Relaxed structures from a DFT study of these cases:
- a Ga dangling bond (backed by two As and one O) with added H near the interface of Al2O3 on Ga-terminated GaAs(001)
- a Ga dangling bond (backed by two As and one O) near the interface of Al2O3 on Ga-terminated GaAs(001)

They can include metastable forms and reference structures, such as a clean host or a free molecule. Learned potentials proposed many of the starting structures, and made any amorphous part.

A periodic cell (Al56As48Ga56H3O95, charge -1), relaxed in r2SCAN:
258
Lattice="11.3358 0 0 0 11.3358 0 -0.0466 0.1965 31.2178" pbc="T T T"
O 1.729 4.081 0.247
Ga 8.658 8.689 0.163
Ga 2.567 8.813 0.241
Ga 8.157 2.738 0.273
Ga 5.787 5.497 0.332
Ga 0.123 11.247 0.317
Ga 5.261 0.465 0.501
Ga 2.854 2.899 0.991
As 9.81 4.284 1.385
As 1.254 7.143 1.476
As 7.058 7.26 1.483
As 4.095 10.048 1.707
As 9.885 10.049 1.736
As 1.328 1.325 1.913
As 6.958 1.452 1.882
As 4.361 4.434 1.958
Ga 8.454 5.734 2.923
Ga 11.212 2.953 3.002
Ga 2.688 5.834 3.05
Ga 5.604 8.598 3.01
Ga 11.284 8.524 3.056
Ga 8.441 0.028 3.204
Ga 5.69 2.959 3.341
Ga 2.773 11.338 3.302
As 9.844 7.112 4.449
As 9.839 1.545 4.505
As 1.321 4.336 4.453
As 4.162 7.217 4.461
As 6.989 9.948 4.537
As 4.191 1.498 4.616
As 7.127 4.43 4.565
As 1.309 9.913 4.58
Ga 11.242 0.077 5.926
Ga 11.273 5.743 5.919
Ga 5.587 5.794 5.909
Ga 8.437 8.524 5.92
Ga 5.619 0.076 5.998
Ga 2.726 2.933 5.953
Ga 8.463 2.938 5.966
Ga 2.772 8.56 5.97
As 4.182 4.356 7.327
As 9.835 9.98 7.324
As 1.325 1.482 7.361
As 7.041 1.527 7.362
As 9.878 4.324 7.362
As 1.351 7.155 7.355
As 7.001 7.159 7.373
As 4.167 9.995 7.366
Ga 2.755 0.067 8.798
Ga 8.44 0.059 8.78
Ga 5.589 2.929 8.768
Ga 11.251 2.897 8.798
Ga 8.412 5.69 8.771
Ga 2.775 5.758 8.768
Ga 5.561 8.577 8.787
Ga 11.248 8.586 8.8
As 9.879 7.061 10.135
As 6.934 10.05 10.136
As 4.177 1.503 10.183
As 9.842 1.477 10.216
As 1.374 4.311 10.152
As 6.986 4.328 10.228
As 4.17 7.165 10.219
As 1.357 9.99 10.235
H 9.789 9.908 10.264
Ga 8.824 8.967 11.226
Ga 5.59 0.087 11.606
Ga 2.765 2.924 11.578
Ga 8.4 2.868 11.624
Ga 11.304 5.713 11.56
Ga 11.274 0.081 11.669
Ga 5.665 5.853 11.673
Ga 2.778 8.587 11.676
As 9.873 4.312 12.944
As 4.167 4.364 12.941
As 7.112 7.406 12.909
As 1.319 7.12 13.048
As 6.986 1.448 13.099
As 1.384 1.547 13.051
As 4.246 10.02 13.064
As 9.912 10.005 13.149
Ga 8.437 5.826 14.178
Ga 2.88 0.167 14.432
Ga 5.49 2.954 14.392
Ga 11.268 2.979 14.439
Ga 2.776 5.694 14.436
Ga 5.6 8.542 14.531
Ga -0.021 8.571 14.532
Ga 8.417 11.318 14.529
As 6.998 4.459 15.552
As 9.863 1.501 15.817
As 9.822 7.022 15.821
As 1.59 9.972 15.79
As 4.016 7.18 15.878
As 4.12 1.651 15.986
As 1.353 4.313 15.953
As 7.063 9.943 16.09
Ga 8.211 2.914 16.881
Ga 0.216 0.192 16.972
Ga 5.625 5.807 17.034
Ga 5.805 0.393 17.214
Ga 0.154 5.973 17.312
Ga 8.21 8.025 17.334
Ga 2.378 2.722 17.589
Ga 2.667 8.551 17.638
O 6.979 1.791 17.886
O 0.913 7.67 17.901
O 6.672 7.149 17.953
H 5.046 4.748 18.055
O 1.283 1.242 18.192
O 11.159 10.411 18.432
O 8.69 3.706 18.46
O 4.313 8.389 18.651
O 4.781 11.219 18.689
Al 11.118 8.701 18.803
O 11.25 5.087 18.927
O 9.438 8.006 18.862
O 2.818 3.884 19.001
O 2.304 9.985 19.231
Al 7.543 2.441 19.491
Al 5.827 7.621 19.529
Al 1.117 11.296 19.549
Al 10.024 3.879 19.672
Al 3.996 9.748 19.78
Al 5.213 0.781 20.097
O 6.387 3.78 20.091
Al 4.389 4.045 20.066
Al 1.385 4.749 20.111
O 4.934 6.068 20.226
O 6.924 0.751 20.316
O 9.13 2.309 20.308
O 1.887 6.595 20.278
O 0.336 3.17 20.35
O 7.351 6.915 20.404
O 6.078 9.301 20.449
Al 8.891 7.692 20.573
O -0.012 8.597 20.588
O 4.356 2.225 20.683
Al 7.232 5.205 20.805
O 10.901 11.288 20.778
O 9.047 4.913 20.865
O 1.859 0.887 21.007
Al 3.472 6.697 21.032
O 8.744 9.37 21.117
O 3.819 8.451 21.169
Al 7.337 10.501 21.2
O 4.287 11.012 21.186
O 3.096 4.655 21.269
Al 9.739 1.131 21.353
Al 0.584 7.074 21.405
Al 10.415 9.803 21.585
Al 0.901 2.213 21.668
O 0.32 5.293 21.659
Al 3.396 1.18 21.814
O 9.894 7.138 22.051
O 8.568 0.25 22.23
Al 5.021 9.285 22.232
Al 9.999 5.264 22.391
O 6.762 5.214 22.528
O 10.771 1.848 22.624
O 2.162 2.751 22.82
O 6.473 10.333 22.844
O 3.546 6.551 22.912
Al 2.979 4.488 23.026
O 1.056 7.686 23.017
O 6.034 7.877 23.032
O 6.676 2.115 23.261
O 9.026 3.857 23.318
Al 5.391 6.19 23.318
O 10.753 9.693 23.323
O 3.986 0.857 23.46
Al 7.235 3.801 23.506
O 4.629 4.37 23.618
O 3.728 9.411 23.606
Al 7.657 0.35 23.754
Al 10.652 7.622 23.821
Al 2.655 7.921 23.787
Al 9.844 2.458 24.004
O 10.638 5.827 24.029
Al 7.133 8.867 24.081
O 1.49 0.695 24.281
Al 5.336 1.627 24.273
Al 0.378 10.676 24.47
Al 3.079 10.898 24.459
Al 1.541 2.579 24.61
O 2.029 4.449 24.559
O 8.243 10.194 24.571
O 8.77 7.811 24.68
O 8.761 1.396 24.842
O 11.16 3.086 24.965
O 1.758 9.697 25.019
O 5.297 6.287 25.075
O 6.417 0.502 25.209
O 6.817 4.214 25.156
Al 5.005 4.456 25.404
Al 10.87 4.806 25.4
O 4.682 2.649 25.523
O 2.328 7.188 25.469
Al 9.478 9.384 25.503
O 11.017 8.172 25.569
O 6.109 8.959 25.621
O 10.605 10.78 25.824
O 3.981 11.395 25.943
Al 2.244 5.466 26.018
Al 1.332 8.465 26.228
O 9.389 5.128 26.33
Al 5.851 7.336 26.337
Al 7.791 1.15 26.419
O 2.03 2.309 26.374
Al 5.645 10.527 26.374
Al 8.959 7.098 26.497
Al 3.703 1.731 26.607
O 3.754 4.866 26.646
Al 7.602 4.569 26.714
O 0.625 5.236 26.739
O 7.336 6.505 26.816
O 7.92 2.781 27.042
O 8.87 8.91 27.095
O 4.612 7.234 27.583
Al 10.538 11.089 27.553
O 6.682 11.49 27.611
O 9.077 0.687 27.801
Al 0.861 2.3 27.771
O 6.048 4.526 27.796
O 2.084 9.014 27.753
O 4.825 9.837 27.85
O 0.701 0.554 28.016
O 10.672 3.16 27.989
O 9.944 6.916 27.99
Al 10.398 5.175 28.099
O 4.349 1.677 28.223
Al 4.507 5.538 28.262
Al 9.012 2.65 28.432
Al 3.741 8.534 28.391
O 11.005 9.697 28.505
O 8.624 4.514 28.746
Al 9.651 8.546 28.765
Al 4.822 11.31 28.78
Al 1.42 10.348 28.92
O 1.859 2.839 29.117
O 3.027 5.386 29.112
Al 7.688 11.452 29.222
Al 6.947 4.855 29.292
O 3.016 11.291 29.292
Al 3.132 1.718 29.54
O 0.096 5.344 29.58
O 5.679 6.03 29.732
O 8.42 9.837 29.707
Al 1.71 4.577 29.793
O 8.279 1.843 29.877
O 3.507 8.48 30.068
O 6.005 11.445 30.087
H 10.771 0.943 30.389
O 9.778 7.719 30.464
O 1.167 10.133 30.702
O 6.895 4.214 30.922
O 3.938 1.968 31.058
Ga 10.853 6.254 31.145

A periodic cell (Al56As48Ga56H3O95, charge -1), relaxed in r2SCAN:
258
Lattice="11.3358 0 0 0 11.3358 0 -0.0466 0.1965 31.2178" pbc="T T T"
O 1.738 4.086 0.243
Ga 8.662 8.693 0.168
Ga 2.57 8.819 0.242
Ga 8.16 2.741 0.272
Ga 5.791 5.501 0.334
Ga 0.132 11.257 0.322
Ga 5.27 0.474 0.501
Ga 2.859 2.905 0.995
As 9.815 4.284 1.379
As 1.26 7.147 1.474
As 7.063 7.262 1.487
As 4.106 10.052 1.698
As 9.892 10.059 1.736
As 1.338 1.33 1.923
As 6.964 1.458 1.884
As 4.367 4.44 1.961
Ga 8.456 5.722 2.922
Ga 11.211 2.958 3.004
Ga 5.61 8.609 3.013
Ga 2.694 5.842 3.051
Ga 11.294 8.533 3.052
Ga 8.451 0.035 3.211
Ga 5.697 2.966 3.347
Ga 2.802 11.345 3.301
As 1.325 4.343 4.449
As 9.85 7.109 4.428
As 9.826 1.574 4.513
As 4.163 7.229 4.465
As 6.981 9.969 4.538
As 4.212 1.499 4.626
As 7.14 4.423 4.58
As 1.331 9.921 4.57
Ga 11.265 0.109 5.882
Ga 2.739 2.94 5.941
Ga 11.272 5.747 5.91
Ga 5.591 5.795 5.897
Ga 8.427 8.516 5.877
Ga 5.682 0.142 6.047
Ga 8.403 2.893 6.032
Ga 2.777 8.571 5.984
As 9.892 9.942 7.216
As 4.203 4.347 7.32
As 1.335 1.493 7.353
As 9.867 4.343 7.351
As 1.363 7.137 7.363
As 7.008 7.165 7.36
As 4.191 10.016 7.356
As 7.17 1.401 7.502
Ga 5.648 2.88 8.692
Ga 2.774 0.077 8.786
Ga 11.27 2.94 8.762
Ga 2.798 5.744 8.754
Ga 8.432 5.727 8.777
Ga 5.575 8.586 8.769
Ga 11.262 8.608 8.763
Ga 8.883 10.984 9.165
As 1.371 4.339 10.149
H 9.838 10.019 10.103
As 4.189 1.528 10.163
As 9.884 1.579 10.24
As 6.985 4.331 10.194
As 4.167 7.182 10.202
As 9.831 7.171 10.166
As 1.363 10.006 10.218
As 6.942 9.987 10.204
Ga 11.283 5.763 11.53
Ga 5.59 0.106 11.588
Ga 11.276 0.113 11.631
Ga 2.745 2.913 11.563
Ga 8.381 2.903 11.623
Ga 5.606 5.792 11.609
Ga 8.417 8.613 11.583
Ga 2.773 8.598 11.662
As 4.141 4.347 12.944
As 9.888 4.323 12.93
As 1.316 7.131 13.037
As 9.864 9.981 13.041
As 1.387 1.53 13.059
As 6.984 1.458 13.089
As 6.987 7.242 13.05
As 4.244 10.036 13.052
Ga 8.479 5.76 14.25
Ga 2.881 0.168 14.44
Ga 5.483 2.945 14.387
Ga 11.276 2.979 14.426
Ga 2.762 5.701 14.428
Ga 11.293 8.598 14.481
Ga 8.428 11.311 14.485
Ga 5.547 8.598 14.582
As 6.985 4.432 15.577
As 9.864 1.491 15.794
As 9.829 7.049 15.822
As 1.573 9.971 15.775
As 3.999 7.177 15.889
As 4.119 1.651 15.992
As 1.348 4.317 15.951
As 7.077 9.954 16.083
Ga 8.216 2.886 16.884
Ga 0.214 0.194 16.966
Ga 5.618 5.808 17.04
Ga 5.806 0.395 17.216
Ga 0.154 5.979 17.312
Ga 8.204 8.026 17.336
Ga 2.375 2.726 17.59
Ga 2.653 8.563 17.647
O 6.985 1.778 17.892
O 0.906 7.676 17.903
O 6.665 7.152 17.95
H 5.03 4.751 18.056
O 1.279 1.244 18.186
O 11.156 10.414 18.428
O 8.699 3.694 18.453
O 4.31 8.395 18.645
O 4.783 11.221 18.689
Al 11.109 8.705 18.803
O 11.247 5.09 18.924
O 9.43 8.009 18.86
O 2.814 3.887 19
O 2.304 9.987 19.221
Al 7.542 2.438 19.496
Al 5.82 7.624 19.531
Al 1.113 11.299 19.547
Al 10.024 3.88 19.672
Al 3.998 9.752 19.779
Al 5.21 0.784 20.099
O 6.387 3.783 20.084
Al 4.385 4.049 20.067
Al 1.382 4.753 20.111
O 4.928 6.069 20.222
O 6.92 0.754 20.321
O 9.127 2.314 20.317
O 0.334 3.172 20.347
O 1.885 6.599 20.277
O 7.345 6.917 20.401
O 6.076 9.305 20.444
Al 8.885 7.692 20.575
O -0.016 8.601 20.585
O 4.353 2.23 20.682
Al 7.231 5.206 20.804
O 10.898 11.289 20.773
O 9.046 4.918 20.859
O 1.857 0.89 21.001
Al 3.469 6.699 21.034
O 8.741 9.371 21.115
O 3.821 8.452 21.164
Al 7.334 10.503 21.201
O 4.281 11.015 21.184
O 3.092 4.658 21.27
Al 9.739 1.133 21.355
Al 0.58 7.077 21.404
Al 10.41 9.806 21.585
Al 0.9 2.215 21.666
O 0.316 5.295 21.654
Al 3.392 1.186 21.816
O 9.891 7.139 22.048
O 8.569 0.249 22.229
Al 5.02 9.285 22.235
Al 9.996 5.265 22.389
O 6.762 5.215 22.525
O 10.772 1.849 22.623
O 2.165 2.75 22.816
O 6.471 10.335 22.842
O 3.545 6.555 22.911
Al 2.981 4.49 23.027
O 1.054 7.687 23.015
O 6.034 7.878 23.029
O 6.676 2.117 23.259
O 9.025 3.858 23.312
Al 5.391 6.191 23.32
O 10.754 9.695 23.32
O 3.987 0.858 23.458
Al 7.234 3.802 23.506
O 4.63 4.374 23.617
O 3.727 9.412 23.603
Al 7.658 0.352 23.754
Al 10.649 7.623 23.822
Al 2.651 7.924 23.79
Al 9.844 2.461 24.003
O 10.638 5.828 24.025
Al 7.134 8.867 24.082
O 1.491 0.695 24.278
Al 5.337 1.627 24.273
Al 0.378 10.676 24.469
Al 3.08 10.899 24.459
Al 1.542 2.58 24.611
O 2.029 4.45 24.557
O 8.245 10.195 24.568
O 8.771 7.812 24.677
O 8.763 1.397 24.839
O 11.161 3.089 24.962
O 1.759 9.695 25.015
O 5.299 6.289 25.074
O 6.419 0.503 25.207
O 6.82 4.217 25.155
Al 5.009 4.458 25.406
Al 10.87 4.809 25.399
O 4.683 2.651 25.521
O 2.326 7.188 25.469
Al 9.478 9.386 25.504
O 11.017 8.174 25.568
O 6.109 8.962 25.619
O 10.606 10.781 25.822
O 3.983 11.397 25.94
Al 2.245 5.466 26.019
Al 1.331 8.467 26.23
O 9.389 5.133 26.326
Al 5.853 7.339 26.338
Al 7.795 1.15 26.419
O 2.031 2.31 26.372
Al 5.648 10.53 26.376
Al 8.96 7.1 26.499
Al 3.705 1.733 26.607
O 3.756 4.868 26.642
Al 7.605 4.57 26.716
O 0.625 5.238 26.737
O 7.337 6.508 26.816
O 7.921 2.782 27.037
O 8.869 8.912 27.094
O 4.612 7.237 27.581
Al 10.542 11.092 27.552
O 6.691 11.489 27.607
O 9.082 0.692 27.797
Al 0.863 2.303 27.771
O 6.046 4.528 27.792
O 2.086 9.018 27.751
O 4.826 9.841 27.85
O 0.705 0.557 28.014
O 10.672 3.164 27.986
O 9.945 6.919 27.99
Al 10.398 5.177 28.1
O 4.351 1.677 28.223
Al 4.505 5.542 28.261
Al 9.013 2.65 28.429
Al 3.742 8.537 28.39
O 11.008 9.698 28.502
O 8.62 4.517 28.736
Al 9.652 8.55 28.768
Al 4.818 11.31 28.785
Al 1.421 10.351 28.922
O 1.863 2.845 29.113
O 3.016 5.4 29.097
Al 7.689 11.454 29.222
Al 6.943 4.855 29.29
O 3.015 11.296 29.293
Al 3.134 1.724 29.542
O 0.094 5.345 29.58
O 5.673 6.027 29.73
O 8.424 9.841 29.706
Al 1.71 4.583 29.791
O 8.28 1.846 29.873
O 3.508 8.486 30.066
O 6.008 11.448 30.084
H 10.787 0.956 30.391
O 9.781 7.724 30.464
O 1.168 10.137 30.702
O 6.898 4.217 30.92
O 3.943 1.975 31.058
Ga 10.855 6.258 31.147

A periodic cell (Al56As48Ga56H3O95, charge -1), relaxed in r2SCAN:
258
Lattice="11.3358 0 0 0 11.3358 0 -0.0466 0.1965 31.2178" pbc="T T T"
O 1.75 4.087 0.245
Ga 8.67 8.691 0.172
Ga 2.579 8.818 0.245
Ga 8.168 2.739 0.274
Ga 5.793 5.491 0.339
Ga 0.132 11.248 0.323
Ga 5.268 0.461 0.503
Ga 2.867 2.903 0.997
As 9.822 4.282 1.386
As 1.272 7.142 1.47
As 7.065 7.257 1.485
As 4.104 10.048 1.716
As 9.901 10.049 1.747
As 1.341 1.327 1.916
As 6.971 1.443 1.874
As 4.376 4.431 1.975
Ga 8.462 5.731 2.922
Ga 11.224 2.953 3.007
Ga 5.616 8.594 3.018
Ga 2.701 5.842 3.055
Ga 11.318 8.525 3.058
Ga 8.448 0.031 3.211
Ga 5.705 2.934 3.343
Ga 2.783 11.342 3.313
As 9.867 7.112 4.431
As 9.848 1.55 4.513
As 1.335 4.34 4.454
As 4.152 7.236 4.472
As 6.988 9.961 4.539
As 4.21 1.485 4.631
As 7.14 4.41 4.559
As 1.336 9.908 4.598
Ga 11.268 0.086 5.92
Ga 2.745 2.933 5.947
Ga 11.271 5.735 5.913
Ga 5.583 5.784 5.867
Ga 8.46 8.534 5.878
Ga 8.482 2.945 5.986
Ga 2.842 8.634 6.038
Ga 5.561 11.343 6.05
As 7.031 1.509 7.342
As 4.197 4.359 7.327
As 7.059 7.116 7.266
As 1.355 7.161 7.332
As 9.854 9.983 7.319
As 1.361 1.471 7.357
As 9.905 4.325 7.39
As 4.319 9.862 7.525
Ga 8.469 0.102 8.735
Ga 2.754 5.751 8.749
Ga 2.824 11.354 8.727
Ga 5.603 2.917 8.766
Ga 11.29 2.884 8.781
Ga 8.424 5.742 8.772
Ga 11.289 8.586 8.77
Ga 6.013 8.184 9.189
H 6.957 7.201 10.136
As 4.172 1.496 10.169
As 9.864 1.478 10.205
As 1.363 4.32 10.154
As 7.011 4.316 10.207
As 4.07 7.16 10.242
As 9.848 7.183 10.17
As 1.355 10.018 10.212
As 7.082 10.11 10.21
Ga 11.295 5.768 11.533
Ga 5.617 0.118 11.594
Ga 11.282 0.086 11.648
Ga 2.757 2.914 11.569
Ga 8.397 2.854 11.613
Ga 5.605 5.812 11.583
Ga 8.425 8.611 11.592
Ga 2.727 8.602 11.683
As 9.886 4.314 12.912
As 1.375 1.532 13.045
As 4.162 4.335 12.952
As 6.98 7.26 13.05
As 4.252 10.029 13.036
As 6.99 1.459 13.114
As 1.313 7.118 13.065
As 9.886 9.963 13.061
Ga 8.477 5.763 14.234
Ga 2.884 0.16 14.423
Ga 5.482 2.942 14.405
Ga 11.268 2.981 14.425
Ga 2.777 5.681 14.431
Ga 11.305 8.588 14.507
Ga 8.438 11.306 14.488
Ga 5.546 8.601 14.593
As 6.989 4.44 15.577
As 9.867 1.49 15.798
As 9.828 7.039 15.824
As 1.586 9.97 15.781
As 3.999 7.171 15.892
As 4.115 1.64 15.993
As 1.349 4.309 15.953
As 7.083 9.954 16.088
Ga 8.217 2.89 16.884
Ga 0.22 0.193 16.968
Ga 5.621 5.809 17.044
Ga 5.807 0.392 17.218
Ga 0.157 5.975 17.313
Ga 8.206 8.02 17.338
Ga 2.376 2.721 17.592
Ga 2.657 8.559 17.652
O 6.983 1.781 17.892
O 0.909 7.673 17.904
O 6.667 7.151 17.956
H 5.036 4.748 18.059
O 1.281 1.241 18.192
O 11.159 10.41 18.427
O 8.701 3.693 18.455
O 4.313 8.393 18.65
O 4.786 11.218 18.692
Al 11.112 8.702 18.804
O 11.251 5.088 18.927
O 9.433 8.006 18.862
O 2.817 3.885 19.001
O 2.306 9.984 19.226
Al 7.545 2.437 19.496
Al 5.824 7.623 19.536
Al 1.115 11.295 19.55
Al 10.027 3.877 19.673
Al 4 9.75 19.783
Al 5.214 0.782 20.101
O 6.391 3.781 20.087
Al 4.388 4.046 20.068
Al 1.385 4.751 20.113
O 4.932 6.068 20.226
O 6.924 0.752 20.321
O 9.131 2.311 20.316
O 0.338 3.17 20.349
O 1.888 6.597 20.279
O 7.35 6.915 20.405
O 6.079 9.303 20.449
Al 8.89 7.69 20.577
O -0.013 8.598 20.587
O 4.356 2.228 20.683
Al 7.236 5.204 20.807
O 10.901 11.286 20.774
O 9.05 4.915 20.862
O 1.86 0.887 21.004
Al 3.472 6.697 21.036
O 8.745 9.369 21.118
O 3.824 8.45 21.168
Al 7.338 10.501 21.203
O 4.285 11.013 21.186
O 3.096 4.656 21.271
Al 9.743 1.13 21.356
Al 0.584 7.075 21.406
Al 10.414 9.803 21.587
Al 0.904 2.213 21.668
O 0.321 5.292 21.656
Al 3.395 1.184 21.818
O 9.896 7.136 22.051
O 8.573 0.247 22.23
Al 5.025 9.282 22.237
Al 10.001 5.262 22.391
O 6.766 5.212 22.528
O 10.776 1.846 22.624
O 2.169 2.748 22.818
O 6.476 10.333 22.845
O 3.549 6.552 22.914
Al 2.985 4.488 23.029
O 1.059 7.685 23.018
O 6.039 7.876 23.032
O 6.68 2.114 23.261
O 9.03 3.855 23.315
Al 5.395 6.189 23.322
O 10.758 9.693 23.322
O 3.991 0.856 23.461
Al 7.239 3.799 23.508
O 4.635 4.371 23.619
O 3.732 9.409 23.606
Al 7.663 0.349 23.756
Al 10.654 7.62 23.825
Al 2.655 7.921 23.793
Al 9.849 2.457 24.005
O 10.642 5.825 24.028
Al 7.139 8.865 24.084
O 1.495 0.693 24.281
Al 5.341 1.624 24.275
Al 0.383 10.673 24.472
Al 3.084 10.897 24.461
Al 1.546 2.577 24.613
O 2.034 4.447 24.559
O 8.25 10.192 24.57
O 8.776 7.81 24.68
O 8.767 1.394 24.84
O 11.165 3.086 24.964
O 1.764 9.692 25.018
O 5.304 6.287 25.076
O 6.424 0.5 25.209
O 6.824 4.214 25.157
Al 5.013 4.455 25.407
Al 10.875 4.806 25.402
O 4.688 2.648 25.523
O 2.331 7.186 25.471
Al 9.482 9.384 25.507
O 11.021 8.171 25.57
O 6.115 8.959 25.621
O 10.611 10.778 25.825
O 3.988 11.396 25.942
Al 2.25 5.463 26.022
Al 1.336 8.464 26.233
O 9.394 5.129 26.329
Al 5.858 7.336 26.34
Al 7.799 1.147 26.421
O 2.035 2.308 26.375
Al 5.652 10.527 26.377
Al 8.965 7.097 26.502
Al 3.709 1.731 26.61
O 3.761 4.864 26.644
Al 7.609 4.568 26.718
O 0.63 5.235 26.739
O 7.341 6.505 26.818
O 7.925 2.779 27.039
O 8.874 8.909 27.097
O 4.618 7.234 27.584
Al 10.546 11.089 27.555
O 6.695 11.486 27.609
O 9.086 0.689 27.798
Al 0.867 2.3 27.774
O 6.05 4.525 27.794
O 2.09 9.015 27.754
O 4.829 9.838 27.85
O 0.709 0.554 28.017
O 10.677 3.161 27.989
O 9.95 6.916 27.993
Al 10.402 5.174 28.103
O 4.355 1.675 28.225
Al 4.508 5.539 28.263
Al 9.017 2.647 28.43
Al 3.747 8.534 28.392
O 11.012 9.695 28.505
O 8.624 4.513 28.739
Al 9.657 8.547 28.771
Al 4.821 11.306 28.786
Al 1.425 10.348 28.925
O 1.868 2.842 29.116
O 3.016 5.402 29.093
Al 7.692 11.45 29.225
Al 6.947 4.85 29.293
O 3.019 11.293 29.295
Al 3.138 1.721 29.544
O 0.097 5.34 29.584
O 5.673 6.018 29.735
O 8.429 9.838 29.711
Al 1.715 4.581 29.792
O 8.284 1.842 29.875
O 3.519 8.49 30.069
O 6.01 11.441 30.086
H 10.781 0.942 30.392
O 9.787 7.721 30.467
O 1.174 10.133 30.705
O 6.905 4.213 30.923
O 3.948 1.97 31.06
Ga 10.862 6.255 31.15
